Relaxed structures from a DFT study of CHCNCH adsorbed on Al/Ir-terminated IrAl(110)

They can include metastable forms and reference structures, such as a clean host or a free molecule. Learned potentials proposed many of the starting structures, and made any amorphous part.

A slab (Al32C3H2Ir32N), relaxed in rev-vdW-DF2 with the first 32 atoms held:
70
Lattice="10.4141 0 0 -3.4714 9.8185 0 0 0 22.5" pbc="T T F"
Ir 0.868 1.227 6
Al 3.471 1.227 6
Ir 6.075 1.227 6
Al 8.678 1.227 6
Al 0 3.682 6
Ir 2.603 3.682 6
Al 5.207 3.682 6
Ir 7.81 3.682 6
Ir -0.868 6.136 6
Al 1.736 6.136 6
Ir 4.339 6.136 6
Al 6.943 6.136 6
Al -1.736 8.591 6
Ir 0.868 8.591 6
Al 3.471 8.591 6
Ir 6.075 8.591 6
Al 0 0 8.126
Ir 2.603 0 8.126
Al 5.207 0 8.126
Ir 7.81 0 8.126
Ir -0.868 2.455 8.126
Al 1.736 2.455 8.126
Ir 4.339 2.455 8.126
Al 6.943 2.455 8.126
Al -1.736 4.909 8.126
Ir 0.868 4.909 8.126
Al 3.471 4.909 8.126
Ir 6.075 4.909 8.126
Ir -2.603 7.364 8.126
Al 0 7.364 8.126
Ir 2.603 7.364 8.126
Al 5.207 7.364 8.126
Ir 0.863 1.226 10.209
Ir 6.072 1.238 10.199
Ir 2.603 3.688 10.198
Ir 7.841 3.666 10.236
Ir 4.343 6.135 10.206
Ir -0.905 6.152 10.224
Ir 0.843 8.623 10.214
Al 3.451 8.584 10.243
Ir 6.083 8.554 10.195
Al 3.476 1.25 10.275
Al 8.67 1.232 10.285
Al 0.007 3.693 10.27
Al 5.218 3.691 10.26
Al 6.942 6.119 10.303
Al 1.731 6.155 10.266
Al -1.739 8.584 10.292
Ir 4.266 9.771 12.247
Ir 2.594 0.031 12.3
Ir -0.824 2.481 12.327
Ir 4.358 2.502 12.276
Ir 0.889 4.931 12.267
Ir 6.065 4.892 12.293
Ir 2.613 7.382 12.278
Al 6.792 9.759 12.313
Al 5.172 0.018 12.546
Al 6.965 2.436 12.514
Al 1.797 2.528 12.54
Al -1.737 4.919 12.513
Al 5.213 7.333 12.525
Ir -2.519 7.412 12.459
Al 0.056 7.373 12.502
Al 3.473 4.943 12.553
C 1.276 0.45 13.863
C 0.261 1.437 13.887
C -2.432 8.061 14.441
H -0.292 1.491 14.835
N -2.226 9.274 14.852
H -2.517 7.305 15.235

A slab (Al32C3H2Ir32N), relaxed in rev-vdW-DF2 with the first 32 atoms held:
70
Lattice="10.4141 0 0 -3.4714 9.8185 0 0 0 22.5" pbc="T T F"
Ir 0.868 1.227 6
Al 3.471 1.227 6
Ir 6.075 1.227 6
Al 8.678 1.227 6
Al 0 3.682 6
Ir 2.603 3.682 6
Al 5.207 3.682 6
Ir 7.81 3.682 6
Ir -0.868 6.136 6
Al 1.736 6.136 6
Ir 4.339 6.136 6
Al 6.943 6.136 6
Al -1.736 8.591 6
Ir 0.868 8.591 6
Al 3.471 8.591 6
Ir 6.075 8.591 6
Al 0 0 8.126
Ir 2.603 0 8.126
Al 5.207 0 8.126
Ir 7.81 0 8.126
Ir -0.868 2.455 8.126
Al 1.736 2.455 8.126
Ir 4.339 2.455 8.126
Al 6.943 2.455 8.126
Al -1.736 4.909 8.126
Ir 0.868 4.909 8.126
Al 3.471 4.909 8.126
Ir 6.075 4.909 8.126
Ir -2.603 7.364 8.126
Al 0 7.364 8.126
Ir 2.603 7.364 8.126
Al 5.207 7.364 8.126
Ir 0.906 1.201 10.23
Ir 6.101 1.225 10.204
Ir 2.594 3.681 10.199
Al 5.204 3.697 10.243
Ir 7.817 3.68 10.193
Ir -0.873 6.132 10.19
Ir 4.304 6.145 10.214
Ir 0.87 8.598 10.222
Ir 6.067 8.612 10.216
Al 3.463 1.24 10.302
Al 8.698 1.225 10.297
Al 0.001 3.665 10.256
Al 1.725 6.124 10.287
Al 6.926 6.134 10.262
Al -1.737 8.588 10.287
Al 3.483 8.587 10.289
Al 5.166 0.171 12.326
Ir -0.849 2.467 12.283
Ir 4.362 2.55 12.268
Ir 0.838 4.857 12.28
Ir 6.069 4.889 12.271
Ir 7.802 7.322 12.267
Ir 2.63 7.362 12.336
Al -0.008 7.271 12.432
Ir 4.367 9.704 12.382
Ir -0.873 9.773 12.416
Al 1.765 2.43 12.541
Al 6.989 2.466 12.468
Al 8.655 4.89 12.546
Al 5.239 7.3 12.522
Al 6.933 9.817 12.515
Al 3.444 4.936 12.563
C 2.104 8.615 13.935
C 3.035 9.644 14.016
C -0.212 8.978 14.254
N 0.941 8.578 14.693
H 6.508 0.506 14.88
H -1.026 8.888 14.987

A slab (Al32C3H2Ir32N), relaxed in rev-vdW-DF2 with the first 32 atoms held:
70
Lattice="10.4141 0 0 -3.4714 9.8185 0 0 0 22.5" pbc="T T F"
Ir 0.868 1.227 6
Al 3.471 1.227 6
Ir 6.075 1.227 6
Al 8.678 1.227 6
Al 0 3.682 6
Ir 2.603 3.682 6
Al 5.207 3.682 6
Ir 7.81 3.682 6
Ir -0.868 6.136 6
Al 1.736 6.136 6
Ir 4.339 6.136 6
Al 6.943 6.136 6
Al -1.736 8.591 6
Ir 0.868 8.591 6
Al 3.471 8.591 6
Ir 6.075 8.591 6
Al 0 0 8.126
Ir 2.603 0 8.126
Al 5.207 0 8.126
Ir 7.81 0 8.126
Ir -0.868 2.455 8.126
Al 1.736 2.455 8.126
Ir 4.339 2.455 8.126
Al 6.943 2.455 8.126
Al -1.736 4.909 8.126
Ir 0.868 4.909 8.126
Al 3.471 4.909 8.126
Ir 6.075 4.909 8.126
Ir -2.603 7.364 8.126
Al 0 7.364 8.126
Ir 2.603 7.364 8.126
Al 5.207 7.364 8.126
Ir 6.077 1.21 10.213
Ir 0.842 1.271 10.225
Ir 2.58 3.696 10.216
Ir 7.835 3.669 10.217
Ir -0.858 6.129 10.207
Ir 4.295 6.143 10.223
Ir 0.886 8.585 10.225
Al 3.45 8.555 10.24
Ir 6.084 8.588 10.16
Al 3.463 1.239 10.267
Al 8.711 1.262 10.251
Al -0.004 3.687 10.328
Al 5.192 3.682 10.257
Al 1.729 6.144 10.324
Al 6.94 6.139 10.257
Al -1.737 8.595 10.253
Ir 4.454 9.73 12.154
Ir 4.321 2.475 12.273
Ir 0.862 4.915 12.336
Ir 6.081 4.905 12.253
Ir -2.575 7.347 12.267
Ir -0.878 9.811 12.256
Al 6.861 2.464 12.445
Ir 2.715 7.503 12.436
Ir 9.413 2.317 12.501
Al 1.691 2.44 12.529
Al 8.677 4.895 12.501
Al 3.47 4.955 12.539
Al 5.287 7.316 12.489
Al 0.022 7.377 12.506
Al -3.42 9.773 12.508
Al 5.117 0.075 12.612
C 7.146 0.115 13.995
C 2.755 8.898 14.153
C 8.505 1.986 14.371
N 7.644 1.088 14.832
H 8.819 2.698 15.148
H 2.351 8.597 15.129

A slab (Al32C3H2Ir32N), relaxed in rev-vdW-DF2 with the first 32 atoms held:
70
Lattice="10.4141 0 0 -3.4714 9.8185 0 0 0 22.5" pbc="T T F"
Ir 0.868 1.227 6
Al 3.471 1.227 6
Ir 6.075 1.227 6
Al 8.678 1.227 6
Al 0 3.682 6
Ir 2.603 3.682 6
Al 5.207 3.682 6
Ir 7.81 3.682 6
Ir -0.868 6.136 6
Al 1.736 6.136 6
Ir 4.339 6.136 6
Al 6.943 6.136 6
Al -1.736 8.591 6
Ir 0.868 8.591 6
Al 3.471 8.591 6
Ir 6.075 8.591 6
Al 0 0 8.126
Ir 2.603 0 8.126
Al 5.207 0 8.126
Ir 7.81 0 8.126
Ir -0.868 2.455 8.126
Al 1.736 2.455 8.126
Ir 4.339 2.455 8.126
Al 6.943 2.455 8.126
Al -1.736 4.909 8.126
Ir 0.868 4.909 8.126
Al 3.471 4.909 8.126
Ir 6.075 4.909 8.126
Ir -2.603 7.364 8.126
Al 0 7.364 8.126
Ir 2.603 7.364 8.126
Al 5.207 7.364 8.126
Ir 0.867 1.223 10.2
Ir 6.033 1.257 10.243
Ir 2.649 3.65 10.237
Ir 7.817 3.688 10.196
Ir -0.867 6.136 10.197
Ir 4.343 6.139 10.2
Ir 0.864 8.583 10.196
Ir 6.041 8.615 10.219
Al 3.462 1.21 10.293
Al 8.67 1.231 10.279
Al 0.015 3.691 10.256
Al 5.22 3.696 10.293
Al 1.732 6.119 10.256
Al 6.947 6.155 10.257
Al -1.752 8.581 10.257
Al 3.465 8.598 10.279
Ir -0.833 2.487 12.262
Ir 0.892 4.892 12.272
Ir 6.116 4.963 12.275
Ir 2.585 7.32 12.262
Ir -2.599 7.361 12.275
Ir -0.904 9.762 12.275
Ir 4.347 9.813 12.331
Ir 4.374 2.43 12.431
Al 7.041 2.548 12.449
Al 1.681 9.694 12.448
Al 1.727 2.429 12.458
Al 3.493 4.926 12.457
Al 5.215 7.385 12.528
Al 6.925 9.803 12.528
Al -1.694 4.94 12.563
Al -0.015 7.314 12.564
C 6.728 0.769 13.94
C 5.596 1.567 13.939
C 3.957 2.729 14.45
H 7.096 0.513 14.945
H 3.192 3.272 15.023
N 4.895 2.065 15.058
